Relaxed crystal structures

GdWO4Br (P-1), relaxed in r2SCAN+rVV10:
{"group": "P-1", "cell": {"a": 6.899, "b": 7.25, "c": 10.959, "alpha": 104.36, "beta": 107.69, "gamma": 93.44}, "sites": [["Gd", "2i", 0.1155, 0.3434, 0.2336], ["Gd", "2i", 0.1515, 0.1255, 0.7329], ["W", "2i", 0.2294, 0.8115, 0.1317], ["W", "2i", 0.272, 0.5983, 0.6258], ["O", "2i", 0.0979, 0.0122, 0.1741], ["O", "2i", 0.1232, 0.6469, 0.2009], ["O", "2i", 0.1569, 0.7954, 0.7008], ["O", "2i", 0.1663, 0.7257, 0.9574], ["O", "2i", 0.1623, 0.512, 0.4495], ["O", "2i", 0.228, 0.4175, 0.701], ["O", "2i", 0.4615, 0.34, 0.3346], ["O", "2i", 0.502, 0.1282, 0.7933], ["Br", "2i", 0.2419, 0.0114, 0.48], ["Br", "2i", 0.317, 0.2922, 0.0239]]}

GdBi2O4Br (P4/mmm), relaxed in r2SCAN+rVV10:
{"group": "P4/mmm", "cell": {"a": 3.892, "c": 9.171}, "sites": [["Gd", "1a", 0, 0, 0], ["Bi", "2h", 0.5, 0.5, 0.2724], ["O", "4i", 0, 0.5, 0.1534], ["Br", "1b", 0, 0, 0.5]]}

GdSb2O4Br (P21/c), relaxed in r2SCAN+rVV10:
{"group": "P2_1/c", "cell": {"a": 8.958, "b": 7.882, "c": 7.868, "beta": 91.66}, "sites": [["Gd", "4e", 0.489, 0.2371, 0.5024], ["Sb", "4e", 0.7809, 0.0573, 0.7568], ["Sb", "4e", 0.2175, 0.0082, 0.7951], ["O", "4e", 0.6339, 0.0022, 0.5806], ["O", "4e", 0.3667, 0.1785, 0.7478], ["O", "4e", 0.6624, 0.0082, 0.9705], ["O", "4e", 0.6676, 0.2895, 0.7596], ["Br", "4e", 0.0218, 0.2358, 0.5037]]}

Gd4BiO4Br (Cmmm), relaxed in r2SCAN+rVV10:
{"group": "Cmmm", "cell": {"a": 5.576, "b": 12.528, "c": 5.592}, "sites": [["Bi", "2a", 0, 0, 0], ["Br", "2c", 0.5, 0, 0.5], ["Gd", "4i", 0, 0.3366, 0], ["Gd", "4j", 0, 0.1589, 0.5], ["O", "8m", 0.25, 0.25, 0.2553]]}

Gd4BiO4Br (C2/m), relaxed in r2SCAN+rVV10:
{"group": "C2/m", "cell": {"a": 13.337, "b": 3.94, "c": 7.961, "beta": 109.98}, "sites": [["Bi", "2a", 0, 0, 0], ["Br", "2c", 0, 0, 0.5], ["Gd", "4i", 0.6558, 0, 0.8337], ["Gd", "4i", 0.668, 0, 0.3165], ["O", "4i", 0.2424, 0, 0.8736], ["O", "4i", 0.2622, 0, 0.38]]}

Gd4BiO4Br (Pmmn), relaxed in r2SCAN+rVV10:
{"group": "Pmmn", "origin": 2, "cell": {"a": 3.941, "b": 12.537, "c": 7.957}, "sites": [["Bi", "2a", 0.25, 0.25, 0.1374], ["Br", "2a", 0.25, 0.25, 0.6364], ["Gd", "4e", 0.25, 0.9071, 0.1133], ["Gd", "4e", 0.25, 0.9166, 0.6356], ["O", "4e", 0.25, 0.0066, 0.877], ["O", "4e", 0.25, 0.9891, 0.3736]]}

La2GdO4Br (P4/mmm), relaxed in r2SCAN+rVV10:
{"group": "P4/mmm", "cell": {"a": 4.023, "c": 9.275}, "sites": [["Gd", "1a", 0, 0, 0], ["La", "2h", 0.5, 0.5, 0.2635], ["O", "4i", 0, 0.5, 0.1492], ["Br", "1b", 0, 0, 0.5]]}

Gd3O4Br (P4/mmm), relaxed in r2SCAN+rVV10:
{"group": "P4/mmm", "cell": {"a": 3.927, "c": 9.027}, "sites": [["Gd", "1a", 0, 0, 0], ["Gd", "2h", 0.5, 0.5, 0.2616], ["O", "4i", 0, 0.5, 0.1552], ["Br", "1b", 0, 0, 0.5]]}

GdAc2O4Br (P4/mmm), relaxed in r2SCAN+rVV10:
{"group": "P4/mmm", "cell": {"a": 4.092, "c": 9.544}, "sites": [["Gd", "1a", 0, 0, 0], ["Ac", "2h", 0.5, 0.5, 0.2644], ["O", "4i", 0, 0.5, 0.1445], ["Br", "1b", 0, 0, 0.5]]}

LaAc2O4Br (P4/mmm), relaxed in r2SCAN+rVV10:
{"group": "P4/mmm", "cell": {"a": 4.165, "c": 9.627}, "sites": [["La", "1a", 0, 0, 0], ["Ac", "2h", 0.5, 0.5, 0.2682], ["O", "4i", 0, 0.5, 0.1526], ["Br", "1b", 0, 0, 0.5]]}

Gd4BiO4Br (P42/mmc), relaxed in r2SCAN+rVV10:
{"group": "P4_2/mmc", "cell": {"a": 7.919, "c": 12.529}, "sites": [["Bi", "4l", 0.2553, 0, 0.5], ["Br", "4k", 0.2523, 0.5, 0.5], ["Gd", "8o", 0, 0.2396, 0.3423], ["Gd", "8p", 0.5, 0.2389, 0.3341], ["O", "2e", 0, 0, 0.25], ["O", "2f", 0.5, 0.5, 0.25], ["O", "4i", 0, 0.5, 0.2659], ["O", "8n", 0.2487, 0.2487, 0.25]]}

PbGd4O4Br (P42/mmc), relaxed in r2SCAN+rVV10:
{"group": "P4_2/mmc", "cell": {"a": 7.859, "c": 12.892}, "sites": [["Pb", "4l", 0.2696, 0, 0.5], ["Br", "4k", 0.2473, 0.5, 0.5], ["Gd", "8o", 0, 0.2396, 0.3411], ["Gd", "8p", 0.5, 0.2387, 0.3319], ["O", "2e", 0, 0, 0.25], ["O", "2f", 0.5, 0.5, 0.25], ["O", "4i", 0, 0.5, 0.2677], ["O", "8n", 0.2482, 0.2482, 0.25]]}

GdBi2O4Br (P4/mmm), relaxed in r2SCAN:
{"group": "P4/mmm", "cell": {"a": 3.904, "c": 9.292}, "sites": [["Gd", "1a", 0, 0, 0], ["Bi", "2h", 0.5, 0.5, 0.2694], ["O", "4i", 0, 0.5, 0.152], ["Br", "1b", 0, 0, 0.5]]}

Gd4BiO4Br (P42/mmc), relaxed in r2SCAN:
{"group": "P4_2/mmc", "cell": {"a": 7.953, "c": 12.617}, "sites": [["Bi", "4l", 0.255, 0, 0.5], ["Br", "4k", 0.2521, 0.5, 0.5], ["Gd", "8o", 0, 0.2384, 0.3421], ["Gd", "8p", 0.5, 0.2376, 0.3329], ["O", "2e", 0, 0, 0.25], ["O", "2f", 0.5, 0.5, 0.25], ["O", "4i", 0, 0.5, 0.2671], ["O", "8n", 0.2483, 0.2483, 0.25]]}

TlGd4O4Br (P42/mmc), relaxed in r2SCAN:
{"group": "P4_2/mmc", "cell": {"a": 7.975, "c": 12.545}, "sites": [["Tl", "4l", 0.2554, 0, 0.5], ["Br", "4k", 0.2487, 0.5, 0.5], ["Gd", "8o", 0, 0.2422, 0.3403], ["Gd", "8p", 0.5, 0.2417, 0.334], ["O", "2e", 0, 0, 0.25], ["O", "2f", 0.5, 0.5, 0.25], ["O", "4i", 0, 0.5, 0.2621], ["O", "8n", 0.2494, 0.2494, 0.25]]}

Ba3Gd2O5Br2 (I4/mmm), relaxed in r2SCAN+rVV10:
{"group": "I4/mmm", "cell": {"a": 4.476, "c": 25.659}, "sites": [["Ba", "2b", 0, 0, 0.5], ["Ba", "4e", 0, 0, 0.3427], ["Gd", "4e", 0, 0, 0.0839], ["O", "2a", 0, 0, 0], ["O", "8g", 0, 0.5, 0.0949], ["Br", "4e", 0, 0, 0.2065]]}

GdBi2O4Br (P4/mmm), relaxed in HSE06:
{"group": "P4/mmm", "cell": {"a": 3.895, "c": 9.313}, "sites": [["Gd", "1a", 0, 0, 0], ["Bi", "2h", 0.5, 0.5, 0.2681], ["O", "4i", 0, 0.5, 0.152], ["Br", "1b", 0, 0, 0.5]]}
